Relaxed structures from a DFT study of the asymmetric 73° grain boundary (-1 0 4)/(2 0 1) in D022 Al3Ti

They can include metastable forms and reference structures, such as a clean host or a free molecule. Learned potentials proposed many of the starting structures, and made any amorphous part.

A form of the boundary (204 Al and 68 Ti atoms), relaxed in r2SCAN:
272
Lattice="7.6493 0 -0.0016 0 17.5381 -0.0032 0.0043 3.2841 32.1425" pbc="T T T"
Ti 5.737 -0.001 0.006
Al 1.906 8.763 -0.004
Al 5.737 8.769 0.004
Ti 1.906 17.533 -0.006
Al 0 4.394 0.069
Al 3.824 4.394 0.07
Al 1.912 11.471 0.87
Al 5.737 11.473 0.875
Al 3.826 15.864 0.889
Al 7.648 15.864 0.889
Al 1.912 2.729 0.971
Al 5.737 2.73 0.968
Ti 0.001 7.1 0.989
Ti 3.823 7.1 0.989
Ti 1.912 14.206 1.795
Ti 5.736 14.206 1.798
Al 3.825 1.052 1.87
Al 7.648 1.052 1.87
Al 0 9.785 1.878
Al 3.825 9.785 1.878
Al 1.912 5.446 1.954
Al 5.737 5.448 1.954
Al 0.006 12.5 2.658
Al 3.818 12.5 2.658
Al 1.912 16.921 2.747
Al 5.736 16.91 2.777
Ti 0 3.781 2.857
Ti 3.824 3.781 2.857
Al 1.912 8.127 2.854
Al 5.737 8.134 2.861
Al 1.912 2.099 3.735
Al 5.737 2.086 3.706
Ti 1.912 10.837 3.683
Ti 5.736 10.846 3.716
Al 0.009 15.231 3.654
Al 3.815 15.231 3.654
Al 3.824 6.468 3.885
Al 7.649 6.467 3.883
Al 5.736 13.604 4.483
Al 1.911 13.571 4.557
Ti 0.006 17.932 4.622
Ti 3.818 17.932 4.622
Al 1.912 4.813 4.795
Al 5.736 4.808 4.789
Al 0.025 9.115 4.756
Al 3.798 9.115 4.755
Al 0.06 11.877 5.328
Al 3.763 11.877 5.329
Al 1.912 16.176 5.448
Al 3.825 3.154 5.63
Al 7.647 3.154 5.629
Al 5.736 16.219 5.582
Ti 1.911 7.483 5.861
Ti 5.736 7.47 5.853
Al 5.735 10.062 6.323
Al 1.911 1.428 6.426
Al 5.736 1.424 6.372
Al 1.911 10.096 6.494
Ti 0.041 14.519 6.542
Ti 3.781 14.519 6.543
Al 0.001 5.88 6.874
Al 3.822 5.88 6.873
Al 5.736 12.746 6.932
Al 0.029 17.196 7.255
Al 3.794 17.196 7.255
Ti 1.911 4.06 7.592
Ti 5.736 4.052 7.595
Al 0.492 11.982 7.858
Al 3.331 11.981 7.858
Ti 3.864 8.81 8.243
Ti 7.612 8.81 8.242
Al 1.911 15.711 8.183
Al 0.014 2.145 8.261
Al 3.809 2.145 8.261
Al 1.911 6.704 8.735
Al 5.736 6.668 8.744
Al 5.737 10.806 8.691
Al 5.736 17.684 8.83
Al 4.136 15.329 9.207
Al 7.336 15.33 9.207
Al 0.004 4.643 9.436
Al 3.818 4.643 9.436
Ti 5.736 13.277 9.586
Ti 1.912 13.43 9.623
Al 1.912 2.496 10.054
Al 5.736 2.531 10.074
Al 0.124 11.215 10.216
Al 3.7 11.215 10.216
Al 1.912 9.08 10.314
Al 5.736 8.926 10.442
Ti 0.031 17.933 10.513
Ti 3.792 17.933 10.514
Al 0.018 7.065 10.774
Al 3.805 7.065 10.775
Al 1.912 15.837 10.941
Al 5.736 15.879 11.131
Ti 1.911 5.007 11.317
Ti 5.736 5.013 11.319
Al 3.84 13.747 11.483
Al 7.632 13.747 11.483
Al 0.005 2.916 11.863
Al 3.817 2.916 11.863
Al 5.736 11.608 11.878
Al 1.912 11.685 12.006
Ti 0.012 9.542 12.328
Ti 3.811 9.542 12.328
Al 1.911 18.338 12.346
Al 5.736 18.374 12.37
Al 1.911 7.49 12.716
Al 5.736 7.469 12.749
Al 0.033 16.261 12.869
Al 3.79 16.261 12.869
Al 0.002 5.406 13.207
Al 3.82 5.406 13.207
Ti 1.911 14.169 13.318
Ti 5.736 14.164 13.339
Al 1.911 3.319 13.722
Al 5.736 3.324 13.723
Al 3.848 12.073 13.791
Al 7.625 12.073 13.791
Al 1.911 9.961 14.209
Al 5.736 9.965 14.197
Ti 0.006 18.767 14.209
Ti 3.816 18.767 14.209
Al 3.822 7.9 14.627
Al 7.65 7.9 14.625
Al 1.911 16.674 14.723
Al 5.736 16.674 14.695
Ti 1.911 5.817 15.091
Ti 5.736 5.816 15.085
Al 3.821 14.582 15.191
Al 7.65 14.582 15.189
Al 0.004 3.735 15.574
Al 3.819 3.735 15.574
Al 1.911 12.491 15.632
Al 5.735 12.498 15.644
Al 1.911 1.641 16.075
Ti 3.824 10.408 16.072
Ti 7.648 10.408 16.07
Al 5.736 19.175 16.068
Al 1.912 8.319 16.499
Al 5.736 8.325 16.512
Al 3.828 17.081 16.569
Al 7.643 17.081 16.569
Al 3.826 6.234 16.952
Al 7.646 6.235 16.952
Ti 1.911 15 17.058
Ti 5.736 14.999 17.052
Al 1.911 4.142 17.448
Al 5.736 4.143 17.42
Al 3.825 12.916 17.516
Al 7.646 12.917 17.516
Ti 3.831 2.049 17.934
Ti 7.641 2.049 17.934
Al 1.911 10.852 17.947
Al 5.736 10.855 17.934
Al 0.022 8.743 18.352
Al 3.799 8.743 18.352
Al 1.911 17.492 18.42
Al 5.736 17.498 18.421
Ti 5.736 6.647 18.825
Ti 1.911 6.652 18.804
Al 3.827 15.411 18.936
Al 7.645 15.41 18.936
Al 3.857 4.555 19.274
Al 7.614 4.555 19.274
Al 1.911 13.347 19.394
Al 5.736 13.326 19.427
Al 1.911 2.442 19.773
Al 5.736 2.478 19.797
Ti 3.836 11.274 19.815
Ti 7.635 11.274 19.815
Al 5.735 9.131 20.137
Al 1.911 9.208 20.265
Al 3.83 17.9 20.28
Al 7.642 17.9 20.28
Al 0.015 7.069 20.66
Al 3.807 7.069 20.66
Ti 1.911 15.803 20.824
Ti 5.736 15.81 20.826
Al 1.911 4.938 21.012
Al 5.735 4.979 21.202
Al 3.842 13.752 21.368
Al 7.629 13.752 21.369
Ti 3.855 2.883 21.629
Ti 7.616 2.883 21.63
Al 1.911 11.891 21.701
Al 5.735 11.736 21.83
Al 3.947 9.602 21.927
Al 7.523 9.601 21.927
Al 1.911 18.285 22.069
Al 5.736 18.32 22.089
Ti 5.735 7.386 22.52
Ti 1.911 7.539 22.557
Al 3.829 16.174 22.707
Al 7.643 16.174 22.707
Al 0.312 5.486 22.936
Al 3.511 5.487 22.936
Al 1.911 3.132 23.313
Al 1.911 14.148 23.399
Al 5.736 14.112 23.408
Al 1.91 10.01 23.452
Ti 0.035 12.006 23.901
Ti 3.783 12.006 23.9
Al 3.838 18.672 23.882
Al 7.633 18.672 23.882
Al 5.736 5.105 23.96
Al 4.316 8.835 24.285
Al 7.155 8.834 24.286
Ti 1.911 16.764 24.548
Ti 5.736 16.756 24.551
Al 3.853 3.62 24.888
Al 7.618 3.62 24.888
Al 1.911 8.071 25.211
Al 3.825 14.936 25.271
Al 7.646 14.936 25.269
Ti 3.866 6.297 25.6
Ti 7.606 6.297 25.601
Al 5.736 10.72 25.649
Al 5.736 19.389 25.717
Al 1.912 10.754 25.82
Al 1.911 19.393 25.771
Ti 1.911 13.346 26.291
Ti 5.736 13.333 26.282
Al 3.822 17.662 26.513
Al 7.649 17.662 26.512
Al 1.911 4.597 26.561
Al 5.735 4.64 26.695
Al 3.884 8.94 26.814
Al 7.587 8.94 26.815
Al 5.735 16.004 27.348
Al 3.849 11.701 27.388
Al 7.622 11.701 27.387
Al 1.911 16.008 27.354
Ti 3.829 2.884 27.521
Ti 7.641 2.884 27.521
Al 5.736 7.245 27.586
Al 1.911 7.213 27.66
Al 3.824 14.349 28.258
Al 7.648 14.349 28.259
Ti 1.911 9.971 28.427
Al 1.91 18.73 28.437
Al 5.735 18.717 28.409
Al 3.832 5.586 28.489
Al 7.638 5.586 28.489
Ti 5.735 9.98 28.46
Al 1.91 12.682 29.282
Al 5.735 12.69 29.289
Ti 3.823 17.035 29.286
Ti 7.647 17.035 29.286
Al 1.911 3.907 29.366
Al 5.735 3.895 29.396
Al 3.83 8.317 29.485
Al 7.641 8.317 29.485
Al 1.91 15.368 30.189
Al 5.735 15.371 30.189
Ti 1.911 6.61 30.345
Ti 5.735 6.61 30.348
Al 3.822 11.032 30.265
Al 7.647 11.031 30.265
Al 3.822 19.765 30.273
Al 7.648 19.764 30.271
Ti 3.824 13.717 31.154
Ti 7.646 13.717 31.154
Al 1.91 18.086 31.175
Al 5.735 18.088 31.172
Al 3.821 4.952 31.254
Al 7.648 4.952 31.252
Al 1.91 9.344 31.268
Al 5.735 9.345 31.273
Al 3.823 16.422 32.074
Al 7.647 16.423 32.074

A form of the boundary (204 Al and 68 Ti atoms), relaxed in r2SCAN:
272
Lattice="7.6493 0 -0.0012 0 17.5381 -0.0109 0.0051 3.4146 32.1896" pbc="T T T"
Al 1.907 8.749 -0.002
Al 5.737 8.769 0.004
Ti 1.907 17.519 -0.01
Ti 5.737 17.537 0.001
Al 0 4.398 0.079
Al 3.825 4.398 0.078
Al 1.912 11.467 0.865
Al 5.737 11.469 0.868
Al 0.001 15.862 0.881
Al 3.824 15.862 0.881
Al 1.912 2.733 0.977
Al 5.737 2.733 0.975
Ti 0.001 7.101 0.994
Ti 3.823 7.101 0.995
Ti 1.912 14.202 1.787
Ti 5.736 14.2 1.781
Al 3.826 1.053 1.868
Al 7.647 1.053 1.868
Al 3.826 9.784 1.879
Al 7.649 9.783 1.878
Al 1.912 5.449 1.966
Al 5.736 5.45 1.966
Al 0.007 12.494 2.653
Al 3.817 12.494 2.653
Al 1.912 16.922 2.75
Al 5.737 16.916 2.753
Ti 0 3.78 2.87
Ti 3.824 3.781 2.87
Al 1.912 8.13 2.862
Al 5.737 8.136 2.867
Al 0.01 15.223 3.636
Al 3.814 15.223 3.635
Al 1.912 2.094 3.725
Al 5.737 2.094 3.725
Ti 1.912 10.835 3.685
Ti 5.736 10.843 3.72
Al 3.823 6.472 3.896
Al 7.649 6.471 3.894
Al 5.736 13.585 4.456
Al 1.911 13.571 4.552
Ti 0.002 17.932 4.609
Ti 3.822 17.933 4.609
Al 1.911 4.815 4.806
Al 5.736 4.814 4.805
Al 0.024 9.123 4.773
Al 3.799 9.123 4.773
Al 0.062 11.878 5.33
Al 3.76 11.878 5.331
Al 1.912 16.162 5.464
Al 5.736 16.18 5.467
Al 3.823 3.151 5.648
Al 7.649 3.151 5.647
Ti 1.911 7.493 5.869
Ti 5.735 7.48 5.861
Al 1.912 1.405 6.411
Al 5.736 1.404 6.411
Al 5.735 10.071 6.352
Al 1.911 10.115 6.511
Ti 0 14.518 6.516
Ti 3.821 14.517 6.518
Al 0.002 5.894 6.884
Al 3.821 5.895 6.884
Al 5.736 12.746 6.908
Al 0.002 17.128 7.181
Al 3.822 17.128 7.18
Ti 1.912 4.07 7.608
Ti 5.736 4.068 7.61
Al 0.499 12.044 7.857
Al 3.325 12.041 7.858
Al 0.001 2.139 8.292
Al 3.824 2.139 8.291
Ti 3.867 8.86 8.271
Ti 7.61 8.86 8.271
Al 1.911 6.74 8.747
Al 5.737 10.881 8.721
Al 5.736 6.702 8.753
Al 1.912 17.621 8.874
Al 5.737 17.612 8.869
Al 0.018 15.429 9.171
Al 3.806 15.43 9.171
Al 0.002 4.673 9.452
Al 3.822 4.673 9.452
Ti 5.738 13.413 9.531
Ti 1.913 13.454 9.67
Al 1.912 2.555 10.101
Al 5.737 2.553 10.099
Al 0.148 11.274 10.218
Al 3.678 11.274 10.219
Al 1.913 9.118 10.334
Al 5.737 8.975 10.451
Ti 3.828 18.009 10.621
Ti 7.646 18.009 10.621
Al 0.017 7.11 10.787
Al 3.808 7.11 10.788
Al 1.912 15.896 11.024
Al 5.737 15.88 11.007
Ti 1.912 5.062 11.338
Ti 5.737 5.064 11.34
Al 3.848 13.808 11.482
Al 7.627 13.808 11.482
Al 3.825 2.979 11.902
Al 7.649 2.979 11.902
Al 5.738 11.677 11.862
Al 1.913 11.742 12.03
Ti 0.008 9.602 12.337
Ti 3.816 9.602 12.337
Al 1.912 18.4 12.432
Al 5.737 18.403 12.434
Al 1.912 7.55 12.735
Al 5.737 7.529 12.765
Al 3.832 16.309 12.893
Al 7.642 16.309 12.893
Al 0.002 5.469 13.227
Al 3.822 5.469 13.227
Ti 1.912 14.221 13.339
Ti 5.737 14.22 13.351
Al 1.912 3.387 13.753
Al 5.737 3.388 13.753
Al 3.858 12.131 13.804
Al 7.617 12.131 13.804
Al 1.912 10.022 14.224
Al 5.737 10.027 14.213
Ti 3.824 18.826 14.258
Ti 7.65 18.826 14.258
Al 3.824 7.963 14.648
Al 7.65 7.963 14.647
Al 1.913 16.718 14.74
Al 5.737 16.721 14.746
Ti 1.912 5.884 15.11
Ti 5.737 5.883 15.111
Al 3.824 14.633 15.212
Al 7.649 14.633 15.212
Al 3.825 3.802 15.597
Al 7.649 3.802 15.597
Al 1.912 12.544 15.653
Al 5.736 12.552 15.669
Ti 3.825 10.466 16.096
Ti 7.649 10.466 16.095
Al 1.912 19.234 16.097
Al 5.737 19.237 16.084
Al 1.913 8.381 16.523
Al 5.737 8.389 16.539
Al 3.824 17.13 16.595
Al 7.65 17.13 16.593
Al 3.825 6.3 16.979
Al 7.649 6.3 16.978
Ti 1.912 15.05 17.081
Ti 5.737 15.049 17.081
Al 1.912 4.212 17.446
Al 5.737 4.215 17.452
Al 3.825 12.97 17.544
Al 7.649 12.97 17.543
Ti 3.825 2.106 17.934
Ti 7.649 2.106 17.932
Al 1.912 10.906 17.979
Al 5.737 10.911 17.968
Al 0.032 8.801 18.387
Al 3.792 8.802 18.388
Al 1.912 17.545 18.439
Al 5.737 17.546 18.439
Ti 1.912 6.712 18.84
Ti 5.737 6.711 18.852
Al 3.827 15.464 18.965
Al 7.647 15.464 18.965
Al 0.007 4.624 19.299
Al 3.817 4.624 19.298
Al 1.912 13.404 19.426
Al 5.737 13.383 19.456
Al 1.912 2.53 19.758
Al 5.737 2.532 19.759
Ti 3.833 11.331 19.854
Ti 7.641 11.331 19.854
Al 5.737 9.19 20.162
Al 1.912 9.256 20.33
Al 3.824 17.954 20.289
Al 7.649 17.954 20.288
Al 0.023 7.124 20.709
Al 3.801 7.125 20.709
Ti 1.913 15.868 20.852
Ti 5.737 15.871 20.853
Al 5.737 5.036 21.168
Al 1.912 5.052 21.184
Al 3.841 13.823 21.404
Al 7.633 13.823 21.405
Ti 0.003 2.924 21.57
Ti 3.822 2.924 21.571
Al 1.912 11.958 21.741
Al 5.737 11.815 21.858
Al 3.971 9.659 21.973
Al 7.501 9.658 21.973
Al 1.912 18.38 22.093
Al 5.737 18.378 22.091
Ti 5.736 7.479 22.521
Ti 1.911 7.519 22.661
Al 3.827 16.26 22.74
Al 7.648 16.26 22.74
Al 3.843 5.503 23.021
Al 7.631 5.503 23.021
Al 1.912 3.32 23.323
Al 5.737 3.312 23.318
Al 1.913 14.231 23.439
Al 5.738 14.192 23.445
Al 1.912 10.052 23.471
Ti 0.039 12.073 23.921
Ti 3.782 12.072 23.921
Al 3.825 18.793 23.9
Al 7.649 18.793 23.899
Al 4.324 8.891 24.334
Al 7.15 8.889 24.334
Ti 1.913 16.865 24.582
Ti 5.738 16.863 24.583
Al 3.827 3.805 25.012
Al 7.647 3.805 25.011
Al 1.913 8.186 25.284
Al 3.828 15.038 25.307
Al 7.647 15.038 25.308
Ti 3.828 6.416 25.674
Ti 7.649 6.415 25.675
Al 5.738 10.818 25.681
Al 1.914 10.862 25.84
Al 1.913 19.529 25.781
Al 5.738 19.528 25.781
Ti 5.738 13.44 26.322
Ti 1.914 13.453 26.331
Al 3.826 17.782 26.544
Al 7.649 17.782 26.544
Al 1.913 4.753 26.725
Al 5.737 4.77 26.727
Al 3.889 9.055 26.861
Al 7.587 9.055 26.861
Al 3.85 11.809 27.419
Al 7.625 11.81 27.419
Al 1.913 16.119 27.387
Al 5.738 16.117 27.386
Ti 3.827 3 27.582
Ti 7.648 3 27.582
Al 5.738 7.361 27.64
Al 1.913 7.347 27.736
Al 3.826 14.461 28.296
Al 7.65 14.462 28.296
Ti 1.913 10.09 28.472
Ti 5.738 10.098 28.506
Al 1.913 18.838 28.467
Al 5.737 18.839 28.466
Al 3.835 5.71 28.557
Al 7.639 5.71 28.556
Al 1.912 12.796 29.325
Al 5.737 12.803 29.33
Ti 3.825 17.152 29.322
Ti 7.649 17.152 29.322
Al 1.913 4.017 29.438
Al 5.737 4.011 29.442
Al 3.832 8.438 29.539
Al 7.642 8.439 29.539
Al 1.913 15.482 30.226
Al 5.738 15.484 30.225
Al 3.824 11.149 30.313
Al 7.65 11.15 30.313
Al 3.823 19.88 30.324
Al 7.652 19.88 30.323
Ti 1.913 6.732 30.41
Ti 5.737 6.731 30.404
Ti 3.826 13.832 31.197
Ti 7.648 13.832 31.197
Al 1.913 18.2 31.216
Al 5.737 18.2 31.215
Al 3.825 5.071 31.31
Al 7.648 5.071 31.311
Al 1.912 9.464 31.324
Al 5.737 9.466 31.327
Al 3.824 16.535 32.114
Al 7.65 16.535 32.113

A form of the boundary (198 Al and 66 Ti atoms), relaxed in r2SCAN:
264
Lattice="7.6493 0 -0.0004 0 17.5381 -0.0131 1.9216 -1.3301 31.2099" pbc="T T T"
Al 0 0 0
Al 3.825 0 0
Ti 0 8.769 0
Ti 3.825 8.769 0
Al 1.912 13.165 0.072
Al 5.737 13.165 0.071
Al 3.825 2.701 0.871
Al 7.649 2.702 0.876
Al 1.914 7.094 0.886
Al 5.735 7.095 0.886
Al 3.824 11.499 0.969
Al 7.649 11.5 0.972
Ti 1.91 15.869 0.99
Ti 5.739 15.869 0.991
Ti 3.825 5.438 1.799
Ti 7.649 5.434 1.787
Al 1.912 1.014 1.879
Al 5.738 1.014 1.879
Al 1.91 9.821 1.87
Al 5.74 9.821 1.87
Al 3.825 14.216 1.955
Al 7.65 14.216 1.958
Al 1.922 3.729 2.659
Al 5.728 3.729 2.659
Al 7.65 8.145 2.748
Al 3.825 8.148 2.769
Ti 1.913 12.549 2.859
Ti 5.737 12.55 2.859
Al 3.825 16.896 2.857
Al 7.65 16.904 2.863
Al 1.928 6.462 3.65
Ti 3.825 2.063 3.685
Ti 7.65 2.075 3.723
Al 5.722 6.462 3.65
Al 3.825 10.856 3.708
Al 7.65 10.867 3.734
Al 1.912 15.237 3.887
Al 5.737 15.237 3.888
Al 7.65 4.817 4.462
Al 3.824 4.825 4.572
Ti 1.912 9.162 4.621
Ti 5.738 9.162 4.621
Al 1.94 0.346 4.764
Al 5.71 0.346 4.763
Al 3.825 13.579 4.794
Al 7.65 13.58 4.798
Al 1.99 3.104 5.332
Al 5.66 3.104 5.332
Al 7.65 7.425 5.438
Al 3.826 7.439 5.579
Al 1.917 11.921 5.631
Al 5.734 11.921 5.631
Ti 7.65 16.239 5.858
Ti 3.825 16.254 5.867
Al 7.649 1.284 6.34
Al 3.826 10.187 6.373
Al 7.651 10.194 6.426
Al 3.825 1.335 6.507
Ti 1.882 5.751 6.524
Ti 5.768 5.751 6.526
Al 7.65 3.929 6.891
Al 1.918 14.649 6.876
Al 5.734 14.65 6.875
Al 1.879 8.423 7.257
Al 5.774 8.423 7.257
Ti 3.827 12.822 7.594
Ti 7.651 12.825 7.596
Al 2.405 3.26 7.868
Al 5.25 3.253 7.869
Al 7.652 6.921 8.159
Ti 1.87 0.044 8.253
Ti 5.786 0.044 8.253
Al 1.906 10.91 8.258
Al 5.748 10.91 8.258
Al 7.653 2.067 8.708
Al 7.651 15.432 8.749
Al 3.827 15.469 8.744
Al 3.827 8.904 8.824
Al 2.245 6.536 9.187
Al 5.411 6.537 9.189
Al 1.913 13.405 9.436
Al 5.74 13.406 9.436
Ti 7.653 4.596 9.517
Ti 3.829 4.526 9.754
Al 7.653 11.258 10.044
Al 3.826 11.292 10.069
Al 2.067 2.402 10.217
Al 5.59 2.401 10.218
Al 3.828 0.27 10.339
Al 7.652 0.159 10.446
Ti 1.879 9.148 10.5
Ti 5.776 9.147 10.499
Al 1.926 15.823 10.784
Al 5.729 15.823 10.785
Al 7.654 7.032 10.907
Al 3.826 7.093 11.125
Ti 3.828 13.771 11.316
Ti 7.651 13.77 11.318
Al 1.884 4.953 11.488
Al 5.773 4.951 11.489
Al 7.653 2.816 11.861
Al 1.908 11.677 11.855
Al 5.747 11.676 11.853
Al 3.828 2.867 12.039
Ti 1.919 0.75 12.346
Ti 5.737 0.75 12.347
Al 7.651 9.559 12.33
Al 3.829 9.588 12.351
Al 3.827 16.244 12.734
Al 5.786 7.474 12.849
Al 7.654 16.225 12.759
Al 1.87 7.475 12.852
Al 1.917 14.168 13.206
Al 5.738 14.166 13.21
Ti 3.828 5.366 13.321
Ti 7.654 5.369 13.326
Al 3.834 12.087 13.705
Al 7.647 12.084 13.709
Al 1.876 3.264 13.798
Al 5.781 3.265 13.799
Al 3.828 1.163 14.237
Al 7.653 1.169 14.228
Ti 1.909 9.986 14.185
Ti 5.747 9.988 14.191
Al 3.835 7.885 14.664
Al 7.646 7.886 14.702
Al 1.921 16.655 14.658
Al 5.736 16.654 14.653
Ti 3.825 14.58 15.091
Ti 7.655 14.579 15.093
Al 1.914 5.777 15.171
Al 5.743 5.781 15.174
Al 1.917 12.502 15.548
Al 3.829 3.674 15.633
Al 5.74 12.511 15.576
Al 7.652 3.682 15.661
Al 3.826 10.404 16.035
Al 7.655 10.408 16.038
Ti 1.914 1.605 16.116
Ti 5.744 1.605 16.118
Al 1.924 8.299 16.507
Al 5.734 8.3 16.545
Al 3.833 -0.469 16.556
Al 7.649 -0.47 16.551
Ti 3.822 6.197 17.018
Ti 7.66 6.198 17.024
Al 1.916 15.016 16.981
Al 5.741 15.022 16.972
Al 3.789 12.92 17.41
Al 7.693 12.921 17.411
Al 1.923 4.1 17.5
Al 5.735 4.098 17.504
Ti 1.916 10.815 17.883
Ti 5.741 10.819 17.888
Al 3.831 2.018 17.999
Al 7.652 2.017 18.003
Al 1.915 -0.04 18.45
Al 3.783 8.711 18.36
Al 7.699 8.71 18.357
Al 5.742 -0.059 18.475
Al 1.918 6.626 18.879
Al 5.74 6.596 18.858
Ti 3.833 15.435 18.862
Ti 7.65 15.435 18.863
Al 5.741 13.317 19.17
Al 1.916 13.368 19.348
Al 3.822 4.508 19.356
Al 7.661 4.508 19.354
Al 3.797 11.234 19.72
Al 7.685 11.232 19.721
Ti 1.918 2.415 19.891
Ti 5.741 2.413 19.893
Al 5.743 9.092 20.084
Al 1.915 9.153 20.302
Al 3.84 0.362 20.424
Al 7.643 0.362 20.425
Ti 3.793 7.037 20.71
Ti 7.69 7.037 20.709
Al 1.917 16.025 20.763
Al 5.741 15.914 20.87
Al 3.979 13.784 20.991
Al 7.502 13.783 20.992
Al 5.743 4.893 21.14
Al 1.917 4.927 21.165
Ti 5.74 11.659 21.455
Ti 1.916 11.589 21.692
Al 3.829 2.779 21.773
Al 7.656 2.779 21.773
Al 4.158 9.647 22.02
Al 7.324 9.648 22.022
Al 5.743 7.281 22.385
Al 5.742 0.716 22.465
Al 1.918 0.753 22.46
Al 1.916 14.118 22.501
Al 3.821 5.275 22.951
Al 7.663 5.275 22.951
Ti 3.783 16.14 22.956
Ti 7.699 16.14 22.956
Al 1.917 9.264 23.05
Al 4.32 12.932 23.34
Al 7.164 12.925 23.341
Ti 1.918 3.36 23.613
Ti 5.743 3.362 23.615
Al 3.796 7.762 23.952
Al 7.69 7.762 23.952
Al 3.835 1.535 24.334
Al 7.652 1.535 24.333
Al 1.919 12.255 24.318
Ti 3.801 10.434 24.683
Ti 7.687 10.433 24.685
Al 5.744 14.85 24.702
Al 1.918 5.991 24.783
Al 5.743 5.998 24.836
Al 1.92 14.901 24.869
Ti 5.745 -0.069 25.342
Ti 1.919 -0.054 25.351
Al 3.835 4.264 25.578
Al 7.653 4.264 25.578
Al 5.743 8.746 25.63
Al 1.919 8.76 25.771
Al 3.909 13.08 25.877
Al 7.58 13.081 25.877
Al 1.919 2.604 26.411
Al 5.744 2.605 26.415
Al 3.859 15.839 26.446
Al 7.629 15.838 26.445
Ti 3.831 7.023 26.588
Ti 7.657 7.022 26.588
Al 5.745 11.36 26.637
Al 1.92 11.368 26.747
Al 3.832 0.948 27.321
Al 7.657 0.948 27.322
Al 1.92 5.317 27.475
Al 5.744 5.329 27.501
Ti 1.92 14.109 27.486
Ti 5.744 14.122 27.524
Al 3.847 9.723 27.559
Al 7.641 9.723 27.559
Al 1.919 -0.719 28.346
Ti 3.832 3.635 28.35
Ti 7.656 3.635 28.35
Al 5.744 -0.712 28.352
Al 5.744 8.037 28.44
Al 1.92 8.04 28.461
Al 7.648 12.456 28.55
Al 3.841 12.456 28.55
Al 1.92 1.968 29.251
Al 5.744 1.969 29.254
Al 3.829 6.363 29.339
Al 7.659 6.363 29.339
Al 3.831 15.17 29.33
Al 7.658 15.171 29.33
Ti 5.744 10.747 29.41
Ti 1.92 10.75 29.422
Ti 3.83 0.316 30.218
Ti 7.659 0.316 30.219
Al 1.92 4.685 30.237
Al 5.745 4.685 30.24
Al 3.834 9.09 30.323
Al 7.655 9.09 30.323
Al 1.92 13.483 30.333
Al 5.744 13.484 30.338
Al 3.832 3.02 31.138
Al 7.657 3.02 31.137
